Relaxed structures from a DFT study of these cases:
- a Si dangling bond (backed by two Si and one O) with added F near the interface of SiO2 on Si(001)
- a Si dangling bond (backed by two Si and one O) near the interface of SiO2 on Si(001)

They can include metastable forms and reference structures, such as a clean host or a free molecule. Learned potentials proposed many of the starting structures, and made any amorphous part.

A periodic cell (FH5O86Si166), relaxed in r2SCAN:
258
Lattice="12.1738 0 0 0 12.1738 0 -0.3008 0.1299 29.8115" pbc="T T T"
O 5.978 6.071 0.098
Si 9.365 11.252 0.105
O 3.816 1.389 0.208
Si 2.468 8.951 0.4
Si 2.265 0.925 0.535
O 10.423 10.091 0.473
Si 4.489 5.554 0.634
Si 11.733 7.679 0.627
Si 7.12 10.567 0.624
Si 5.294 1.923 0.695
Si 11.913 3.91 0.726
Si 7.466 6.619 0.668
Si 9.565 3.285 0.887
O 9.883 0.307 1.007
Si 2.328 10.983 1.677
Si 3.524 7.341 1.82
Si 6.119 0.08 1.92
Si 1.12 2.436 1.945
Si 7.208 8.591 1.928
Si 10.913 9.433 1.918
Si 8.419 4.967 2.03
Si 12.107 5.87 1.978
Si 4.826 3.737 2.066
Si 9.666 1.396 2.213
Si 4.178 11.561 3.142
Si 5.33 8.011 3.237
Si 0.519 10.419 3.159
Si 2.923 3.142 3.311
Si 1.769 6.642 3.255
Si 9.045 9.095 3.326
Si 7.809 0.69 3.43
Si 11.586 1.784 3.445
Si 6.648 4.285 3.406
Si 10.253 5.556 3.382
Si 1.128 8.55 4.539
Si 3.549 1.221 4.559
Si 5.996 6.18 4.639
Si 4.755 9.805 4.626
Si 10.88 3.68 4.69
Si 2.368 4.919 4.719
Si 8.446 10.963 4.666
Si -0.045 12.111 4.719
Si 7.208 2.483 4.785
Si 9.656 7.345 4.756
Si 1.783 0.61 6.015
Si 5.335 1.835 6.017
Si 0.524 4.307 6.044
Si 4.205 5.53 6.036
Si 11.525 7.972 6.016
Si 2.933 9.158 5.97
Si 6.598 10.37 6.009
Si 10.264 11.558 6.044
Si 9.068 3.074 6.076
Si 7.804 6.737 6.056
Si 9.671 1.23 7.396
Si 1.145 2.456 7.366
Si 4.778 3.677 7.379
Si 8.431 4.904 7.411
Si -0.071 6.136 7.389
Si 3.569 7.355 7.376
Si 7.207 8.561 7.407
Si 10.881 9.757 7.416
Si 2.359 10.967 7.379
Si 5.988 12.196 7.377
Si 7.824 0.639 8.732
Si 11.496 1.858 8.742
Si 2.958 3.08 8.737
Si 10.272 5.523 8.747
Si 1.755 6.727 8.746
Si 4.174 11.574 8.746
Si 6.602 4.272 8.755
Si 5.39 7.94 8.765
Si 9.044 9.146 8.771
Si 0.532 10.395 8.756
Si -0.074 0.054 10.116
Si 3.562 1.247 10.09
Si 7.233 2.459 10.113
Si 10.897 3.693 10.106
Si 2.373 4.9 10.11
Si 5.987 6.093 10.13
Si 9.638 7.305 10.135
Si 1.124 8.549 10.092
Si 4.786 9.767 10.115
Si 8.435 10.998 10.1
Si 5.391 1.847 11.446
Si 2.949 9.137 11.442
Si 1.747 0.662 11.482
Si 9.062 3.102 11.467
Si 0.568 4.278 11.471
Si 4.17 5.495 11.52
Si 7.815 6.676 11.507
Si 11.479 7.926 11.459
Si 6.61 10.397 11.462
Si 10.259 11.627 11.456
Si 9.68 1.297 12.825
Si -0.035 6.101 12.812
Si 7.186 8.546 12.786
Si 10.833 9.768 12.769
Si 2.336 10.962 12.768
Si 5.995 12.225 12.829
Si 1.187 2.486 12.892
Si 4.807 3.638 12.852
Si 8.445 4.864 12.921
Si 3.532 7.348 12.855
Si 8.989 9.193 14.116
Si 0.503 10.324 14.09
Si 4.142 11.553 14.136
Si 7.827 0.748 14.165
Si 11.498 1.907 14.214
Si 10.356 5.507 14.19
Si 5.373 7.978 14.17
Si 3.05 3.013 14.29
Si 6.579 4.224 14.285
Si 1.737 6.695 14.252
Si 9.719 7.4 15.437
Si 8.349 11.055 15.434
Si -0.082 12.16 15.418
Si 5.976 6.164 15.496
Si 3.594 1.103 15.633
Si 10.923 3.71 15.647
Si 2.504 4.891 15.608
Si 1.054 8.546 15.561
Si 4.774 9.783 15.556
Si 7.154 2.392 15.757
Si 7.942 6.594 16.657
Si 10.282 11.417 16.677
Si 1.783 0.106 16.819
Si 2.831 9.353 16.827
Si 6.433 10.929 16.794
Si 8.891 3.553 16.904
Si 0.682 4.326 16.936
Si 11.254 8.456 16.886
Si 5.54 1.052 17.008
Si 4.306 5.572 17.024
O 8.294 5.068 17.134
O 10.733 9.961 17.239
O 2.324 10.822 17.333
O 0.399 5.786 17.603
H 4.797 4.347 17.726
F 10.006 0.192 17.933
O 7.847 7.629 17.916
O 1.269 0.769 18.213
O 1.042 3.357 18.202
O 3.067 8.423 18.172
O 6.882 10.161 18.188
O 9.228 3.119 18.445
O 11.351 7.854 18.401
Si 4.141 7.299 18.664
Si 11.716 6.353 18.849
Si 7.027 8.676 18.826
O 10.374 5.482 19
O 5.536 8.073 18.973
Si 1.586 2.1 19.057
Si 4.61 1.355 19.21
O 3.198 2.198 19.245
Si 9.674 4.161 19.611
O 4.333 12.027 19.806
O 3.71 6.717 20.141
O 5.623 2.147 20.198
O 0.433 6.34 20.176
O 7.833 8.813 20.216
O 0.794 1.987 20.464
O 10.771 3.429 20.507
O 8.406 4.655 20.453
H 2.135 11.013 20.58
O 6.064 5.722 20.802
Si 3.464 11.395 21.049
O 10.596 0.88 21.148
O 8.004 1.481 21.073
H 2.411 7.98 21.112
O 8.716 11.151 21.122
Si 11.54 2.204 21.193
Si 4.699 6.359 21.398
Si 6.557 2.036 21.515
Si 7.266 4.933 21.538
Si 8.123 9.705 21.535
Si 9.112 0.447 21.642
Si 0.545 6.941 21.669
O 4.208 10.102 21.676
O 1.724 8.036 21.785
O 6.73 3.523 22.132
O 11.322 7.646 22.055
O 3.348 0.356 22.203
O 5.061 7.705 22.202
O 3.995 5.247 22.331
O 6.723 9.829 22.322
O 9.2 9.039 22.519
O 5.866 1.075 22.634
O 0.781 5.668 22.64
Si 5.235 9.265 22.589
O 11.78 2.658 22.729
O 7.768 5.852 22.775
Si 4.34 1.137 23.206
O 3.901 2.686 23.168
O 9.963 4.577 23.199
Si 10.395 8.238 23.223
O 9.019 0.534 23.26
Si 3.872 4.231 23.587
Si 10.993 3.516 23.854
Si 8.952 5.656 23.862
O 9.741 7.042 24.108
Si 1.072 5.303 24.179
O 11.293 9.151 24.222
O 4.978 9.435 24.189
O 2.45 4.492 24.296
O 11.293 0.24 24.455
Si 9.841 0.935 24.583
O 4.248 0.452 24.678
O 10.086 2.524 24.747
O -0.102 4.33 24.743
O 5.041 4.511 24.68
O 1.141 6.668 25.026
O 1.696 11.998 24.955
O 4.804 7.053 25.124
O 8.387 5.112 25.266
Si 5.433 8.508 25.444
O 7.06 8.493 25.593
Si 0.218 12.163 25.599
Si 11.18 9.382 25.831
Si 3.086 12.278 25.753
O 9.057 0.443 25.886
Si 4.943 5.623 25.855
O 9.586 9.43 26.089
O -0.245 10.756 26.297
Si 1.117 7.378 26.474
O 2.261 8.524 26.497
O 0.313 1.323 26.557
O 11.864 8.139 26.634
Si 8.07 9.264 26.61
O 2.91 1.398 26.723
Si 7.746 5.074 26.74
O 6.278 5.747 26.747
O 3.309 11.008 26.723
O 3.672 5.26 26.764
O 7.45 10.749 26.809
O 4.819 8.976 26.873
O 7.453 3.551 27.179
Si 3.324 9.481 27.248
Si 8.273 12.093 27.175
Si 1.557 1.931 27.449
O 1.749 3.552 27.609
O 1.38 6.211 27.588
O 7.265 1.032 27.752
Si 2.473 5.01 27.808
O 8.73 5.871 27.758
O 8.168 8.468 28.012
Si 7.282 2.513 28.397
O 9.322 11.729 28.351
Si 8.739 7.152 28.785
O 3.022 9.385 28.839
O 1.272 1.213 28.877
H -0.16 4.279 29.129
O 5.891 2.612 29.237
H 6.031 10.48 29.193
O 8.56 2.793 29.341
O 3.158 5.156 29.272
O 10.269 7.423 29.316
O 0.672 8.458 29.808

A periodic cell (FH5O86Si166), relaxed in HSE06:
258
Lattice="12.1738 0 0 0 12.1738 0 -0.3008 0.1299 29.8115" pbc="T T T"
O 0.971 8.331 0.034
O 5.983 6.082 0.132
Si 9.372 11.263 0.132
O 3.823 1.377 0.253
Si 2.466 8.955 0.42
O 10.434 10.116 0.514
Si 2.271 0.924 0.568
Si 4.493 5.56 0.648
Si 5.302 1.916 0.722
Si 7.469 6.626 0.697
Si 11.729 7.686 0.655
Si 7.131 10.571 0.656
Si 11.912 3.913 0.767
Si 9.567 3.297 0.928
O 9.87 0.33 1.023
Si 2.331 10.982 1.704
Si 3.525 7.344 1.837
Si 10.916 9.44 1.947
Si 6.123 0.078 1.95
Si 1.122 2.436 1.974
Si 12.106 5.877 2.006
Si 7.212 8.596 1.956
Si 4.828 3.741 2.078
Si 8.42 4.978 2.062
Si 9.664 1.403 2.241
Si 0.526 10.417 3.186
Si 4.181 11.559 3.164
Si 2.928 3.145 3.329
Si 1.773 6.645 3.274
Si 5.33 8.013 3.255
Si 6.646 4.288 3.425
Si 10.255 5.561 3.408
Si 9.047 9.095 3.351
Si 7.811 0.69 3.456
Si 11.588 1.781 3.465
Si 3.551 1.223 4.572
Si 1.133 8.55 4.558
Si 4.756 9.805 4.644
Si 10.882 3.68 4.703
Si 2.37 4.92 4.734
Si 5.996 6.183 4.652
Si 8.447 10.962 4.686
Si -0.044 12.11 4.738
Si 7.207 2.486 4.801
Si 9.658 7.347 4.779
Si 1.785 0.612 6.026
Si 5.334 1.836 6.029
Si 4.206 5.532 6.048
Si 11.529 7.974 6.031
Si 2.934 9.157 5.984
Si 6.598 10.369 6.022
Si 9.069 3.076 6.086
Si 0.525 4.308 6.053
Si 7.803 6.738 6.068
Si 10.265 11.558 6.059
Si 9.671 1.232 7.402
Si 1.145 2.457 7.372
Si 4.778 3.678 7.386
Si 8.432 4.905 7.418
Si -0.07 6.136 7.396
Si 3.57 7.355 7.385
Si 7.207 8.56 7.417
Si 10.882 9.757 7.427
Si 2.36 10.968 7.386
Si 5.987 12.197 7.384
Si 7.824 0.64 8.735
Si 11.496 1.86 8.743
Si 2.958 3.08 8.74
Si 1.755 6.726 8.749
Si 4.173 11.575 8.749
Si 6.602 4.272 8.758
Si 10.273 5.523 8.75
Si 5.391 7.939 8.771
Si 9.045 9.144 8.775
Si 0.533 10.397 8.761
Si -0.075 0.057 10.115
Si 3.561 1.248 10.09
Si 7.233 2.459 10.112
Si 10.897 3.693 10.105
Si 2.373 4.899 10.109
Si 5.987 6.091 10.129
Si 9.637 7.304 10.134
Si 1.123 8.549 10.09
Si 4.785 9.767 10.114
Si 8.436 10.999 10.098
Si 5.39 1.848 11.441
Si 2.948 9.137 11.435
Si 1.745 0.664 11.477
Si 9.062 3.102 11.462
Si 0.568 4.276 11.466
Si 4.17 5.493 11.514
Si 7.815 6.673 11.502
Si 11.479 7.925 11.453
Si 6.61 10.398 11.455
Si 10.258 11.629 11.45
Si 9.679 1.297 12.817
Si 4.804 3.637 12.845
Si -0.036 6.099 12.801
Si 3.531 7.346 12.842
Si 7.185 8.546 12.771
Si 10.833 9.769 12.756
Si 2.333 10.962 12.755
Si 5.996 12.226 12.819
Si 1.185 2.486 12.886
Si 8.442 4.859 12.913
Si 5.372 7.978 14.149
Si 8.987 9.195 14.096
Si 0.503 10.322 14.076
Si 4.14 11.555 14.115
Si 7.825 0.751 14.154
Si 11.495 1.905 14.204
Si 10.354 5.503 14.175
Si 1.737 6.692 14.235
Si 3.048 3.013 14.282
Si 6.575 4.221 14.274
Si 9.716 7.4 15.409
Si 8.349 11.055 15.415
Si -0.083 12.156 15.403
Si 5.973 6.165 15.475
Si 1.057 8.541 15.541
Si 4.771 9.784 15.526
Si 3.593 1.098 15.614
Si 10.92 3.709 15.633
Si 2.5 4.894 15.595
Si 7.145 2.389 15.747
Si 7.94 6.599 16.631
Si 10.285 11.405 16.658
Si 1.787 0.096 16.798
Si 2.838 9.347 16.802
Si 6.428 10.927 16.763
Si 8.882 3.559 16.884
Si 0.681 4.318 16.922
Si 11.255 8.444 16.856
Si 5.531 1.042 16.993
Si 4.306 5.57 17.001
O 8.29 5.073 17.096
O 10.738 9.948 17.204
O 2.329 10.813 17.303
O 0.394 5.765 17.607
H 4.796 4.341 17.694
F 10.011 0.168 17.919
O 7.85 7.636 17.885
O 3.086 8.415 18.138
O 1.28 0.755 18.194
O 1.056 3.334 18.168
O 6.869 10.155 18.153
O 9.201 3.13 18.428
O 11.341 7.838 18.367
Si 4.153 7.293 18.642
Si 11.7 6.346 18.836
Si 7.031 8.679 18.798
O 5.548 8.061 18.95
Si 1.588 2.086 19.038
O 10.361 5.475 18.989
Si 4.602 1.33 19.208
O 3.198 2.184 19.236
Si 9.661 4.156 19.598
O 4.308 12.014 19.816
O 3.725 6.716 20.121
O 5.629 2.107 20.188
O 0.4 6.344 20.172
O 7.837 8.831 20.184
O 0.782 1.977 20.435
O 10.758 3.407 20.476
O 8.409 4.652 20.459
H 2.121 11.005 20.619
O 6.08 5.736 20.806
O 8 1.464 21.101
H 2.405 7.961 21.071
O 8.716 11.145 21.139
Si 3.454 11.392 21.073
O 10.591 0.872 21.153
Si 11.534 2.196 21.173
Si 4.704 6.358 21.385
Si 6.548 2.021 21.515
Si 7.266 4.924 21.538
Si 8.118 9.697 21.521
Si 9.114 0.437 21.661
Si 0.534 6.963 21.652
O 1.707 8.065 21.722
O 4.205 10.108 21.704
O 6.713 3.515 22.106
O 11.322 7.667 22.059
O 3.346 0.358 22.22
O 5.038 7.701 22.204
O 4.004 5.234 22.303
O 6.718 9.804 22.304
O 9.185 9.02 22.503
O 5.855 1.082 22.647
O 0.794 5.704 22.631
Si 5.232 9.255 22.596
O 11.778 2.664 22.701
O 7.763 5.817 22.793
Si 4.333 1.143 23.222
O 3.895 2.689 23.181
O 9.966 4.573 23.206
Si 10.381 8.238 23.221
O 9.039 0.524 23.278
Si 3.877 4.239 23.572
Si 11.006 3.514 23.839
Si 8.954 5.643 23.872
O 9.73 7.035 24.095
Si 1.081 5.32 24.162
O 11.262 9.152 24.23
O 4.999 9.421 24.197
O 2.46 4.517 24.276
O 11.307 0.245 24.481
Si 9.856 0.937 24.598
O 4.241 0.463 24.696
O 10.11 2.523 24.741
O -0.083 4.332 24.713
O 5.043 4.529 24.661
O 1.148 6.672 25.025
O 1.699 11.999 24.981
O 4.804 7.059 25.161
O 8.411 5.109 25.287
Si 5.436 8.512 25.468
O 7.058 8.505 25.634
Si 0.224 12.156 25.626
Si 11.177 9.373 25.84
Si 3.087 12.283 25.775
O 9.074 0.457 25.906
Si 4.948 5.614 25.858
O 9.59 9.415 26.123
O -0.245 10.744 26.302
Si 1.127 7.374 26.475
O 2.263 8.524 26.514
O 0.322 1.305 26.597
O 11.873 8.131 26.63
Si 8.075 9.271 26.643
O 6.285 5.73 26.741
O 3.305 11.01 26.74
O 2.913 1.395 26.75
Si 7.758 5.075 26.756
O 3.688 5.222 26.767
O 7.473 10.763 26.832
O 4.812 8.989 26.887
O 7.468 3.559 27.212
Si 8.296 12.105 27.197
Si 3.318 9.486 27.266
Si 1.564 1.925 27.48
O 1.755 3.546 27.637
O 1.4 6.202 27.578
O 7.294 1.046 27.775
Si 2.489 5.002 27.814
O 8.724 5.888 27.775
O 8.167 8.479 28.046
Si 7.296 2.521 28.428
O 9.333 11.733 28.379
Si 8.738 7.16 28.809
O 1.286 1.216 28.91
O 3.01 9.391 28.855
H -0.166 4.275 29.169
H 6.041 10.485 29.228
O 5.903 2.594 29.265
O 3.173 5.173 29.275
O 10.263 7.43 29.348
O 8.56 2.819 29.379
